Relaxed structures from a DFT study of a free-standing (-101) film of 8 cation layers cut from monoclinic (P21/c) Hf0.5Zr0.5O2; Hf and Zr in alternate planes, bare

They can include metastable forms, forms that only their symmetry keeps from distorting, and reference structures, such as a clean host or a free molecule. Many lattices were held, and may come from another functional. Learned potentials proposed many of the starting structures, and made any amorphous part.

A film (8 Hf, 32 O and 8 Zr atoms), relaxed in r2SCAN+rVV10:
48
Lattice="5.2088 0 0 0 6.7262 0 0 0 29.2" pbc="T T F"
O 5.167 2.781 7.017
O 1.289 5.892 7.672
Hf 0.2 1.043 7.98
O 4.027 6.2 7.952
Zr 5.203 4.442 8.119
O 2.068 1.333 8.708
Zr 2.521 6.018 9.428
O 4.721 1.865 9.587
O 1.442 4.046 9.557
O 3.91 4.372 9.785
Hf 2.83 2.515 10.149
O 0.65 6.214 10.519
O 3.136 0.487 10.969
Hf 0.235 4.314 11.444
O 1.293 2.386 11.572
Zr 5.009 0.834 11.839
O 3.983 2.839 11.916
O 1.869 4.585 12.609
O 4.493 5.584 12.672
Zr 2.421 2.572 13.417
O 1.344 0.617 13.47
O 3.878 1.058 13.779
Hf 2.819 5.875 13.882
O 0.731 2.815 14.563
O 3.337 3.912 14.636
Hf 0.215 0.852 15.319
O 1.273 5.668 15.423
O 3.947 6.11 15.73
Zr 5.025 4.155 15.783
O 1.888 1.144 16.529
O 4.474 2.143 16.592
O 1.379 3.888 17.284
Zr 2.405 5.893 17.363
O 3.897 4.34 17.629
Hf 2.84 2.412 17.758
O 0.53 6.24 18.229
O 3.255 0.512 18.682
Hf 0.226 4.21 19.051
O 1.307 2.355 19.417
O 4.047 2.68 19.644
O 2.115 4.865 19.613
Zr 5.127 0.707 19.773
O 4.674 5.393 20.492
Zr 2.6 2.283 21.083
Hf 2.806 5.683 21.221
O 1.423 0.525 21.25
O 3.894 0.834 21.529
O 2.564 3.945 22.183

A film (8 Hf, 32 O and 8 Zr atoms), relaxed in r2SCAN+rVV10:
48
Lattice="5.2088 0 0 0 6.7262 0 0 0 29.2" pbc="T T F"
O 5.135 2.861 7.017
O 1.284 5.907 7.668
Zr 0.18 1.085 7.944
O 4.016 6.201 7.938
Hf 5.191 4.486 8.139
O 2.069 1.354 8.686
Zr 2.507 6.035 9.412
O 1.423 4.06 9.549
O 4.714 1.873 9.577
O 3.899 4.385 9.776
Hf 2.817 2.531 10.137
O 0.64 6.224 10.515
O 3.124 0.505 10.954
Hf 0.224 4.327 11.44
O 1.282 2.398 11.563
Zr 4.995 0.845 11.829
O 3.971 2.851 11.907
O 1.855 4.595 12.606
O 4.478 5.598 12.663
Zr 2.41 2.582 13.409
O 1.332 0.628 13.463
O 3.867 1.07 13.771
Hf 2.808 5.887 13.877
O 0.723 2.825 14.558
O 3.328 3.922 14.628
Hf 0.204 0.862 15.312
O 1.262 5.678 15.417
O 3.937 6.12 15.724
Zr 5.014 4.164 15.778
O 1.877 1.153 16.524
O 4.462 2.153 16.585
O 1.369 3.897 17.279
Zr 2.394 5.903 17.356
O 3.886 4.35 17.623
Hf 2.829 2.421 17.753
O 0.522 6.247 18.227
O 3.246 0.52 18.675
Hf 0.216 4.219 19.047
O 1.297 2.362 19.411
O 4.037 2.689 19.638
O 2.104 4.868 19.615
Zr 5.117 0.716 19.768
O 4.663 5.402 20.489
Zr 2.59 2.294 21.078
O 1.414 0.534 21.245
Hf 2.796 5.691 21.219
O 3.884 0.844 21.523
O 2.558 3.952 22.183

A film (8 Hf, 32 O and 8 Zr atoms), relaxed in r2SCAN+rVV10:
48
Lattice="5.2088 0 0 0 6.7262 0 0 0 29.2" pbc="T T F"
O 5.133 2.851 7.023
O 1.28 5.897 7.674
Zr 0.177 1.075 7.949
O 4.013 6.191 7.944
Hf 5.187 4.476 8.145
O 2.065 1.345 8.692
Zr 2.504 6.026 9.418
O 4.71 1.865 9.582
O 1.419 4.051 9.556
O 3.895 4.375 9.782
Hf 2.813 2.521 10.143
O 0.636 6.214 10.522
O 3.12 0.496 10.96
Hf 0.22 4.317 11.447
O 1.277 2.389 11.569
Zr 4.99 0.835 11.836
O 3.967 2.841 11.913
O 1.851 4.585 12.614
O 4.473 5.588 12.67
Zr 2.404 2.573 13.416
O 1.327 0.618 13.47
O 3.861 1.061 13.778
Hf 2.803 5.877 13.884
O 0.718 2.815 14.566
O 3.324 3.912 14.635
Hf 0.199 0.852 15.318
O 1.257 5.668 15.424
O 3.931 6.11 15.732
Zr 5.009 4.155 15.786
O 1.868 1.141 16.532
O 4.456 2.143 16.589
O 1.363 3.887 17.288
Zr 2.386 5.893 17.366
O 3.881 4.339 17.632
Hf 2.824 2.411 17.755
O 0.514 6.233 18.239
O 3.24 0.513 18.68
Hf 0.208 4.206 19.057
O 1.291 2.353 19.42
O 4.024 2.677 19.646
O 2.104 4.866 19.619
Zr 5.108 0.702 19.783
O 4.67 5.383 20.509
Hf 2.583 2.251 21.056
O 1.408 0.536 21.258
Zr 2.781 5.653 21.251
O 3.884 0.83 21.527
O 2.528 3.876 22.177

A film (8 Hf, 32 O and 8 Zr atoms), relaxed in r2SCAN+rVV10:
48
Lattice="5.2088 0 0 0 6.7262 0 0 0 29.6" pbc="T T F"
O 2.535 4.598 6.985
O 1.377 0.848 7.827
Zr 2.441 2.812 7.946
O 3.825 1.198 8.068
Hf 2.677 6.114 8.279
O 0.627 3.061 8.835
O 3.175 3.919 9.381
Hf 0.145 1.056 9.518
O 1.215 5.826 9.714
O 3.958 6.227 9.983
Zr 5.002 4.278 10.25
O 1.87 1.3 10.785
O 4.526 2.278 10.964
Zr 2.394 6.064 11.596
O 1.35 4.083 11.735
Hf 2.823 2.561 12.079
O 3.854 4.543 12.057
O 3.343 0.618 12.842
O 0.755 6.269 12.816
Hf 0.213 4.304 13.568
O 1.274 2.351 13.659
O 3.967 2.803 13.957
Zr 5.01 0.848 14.078
O 1.822 4.549 14.808
O 4.427 5.598 14.789
Zr 2.406 2.572 15.516
O 1.362 0.617 15.638
O 3.878 1.069 15.937
Hf 2.818 5.842 16.028
O 0.74 2.8 16.753
O 3.361 3.877 16.778
Hf 0.22 0.858 17.515
O 1.252 5.603 17.54
O 3.956 6.063 17.861
Zr 4.999 4.08 18
O 1.919 1.14 18.636
O 4.474 2.12 18.809
Zr 2.399 5.868 19.347
O 1.355 3.916 19.611
O 3.821 4.32 19.883
Hf 2.751 2.364 20.079
O 0.574 6.219 20.223
O 3.237 0.36 20.759
Hf 0.076 4.035 21.318
O 1.223 2.223 21.53
Zr 5.048 0.609 21.654
O 3.984 2.573 21.77
O 5.137 5.548 22.615
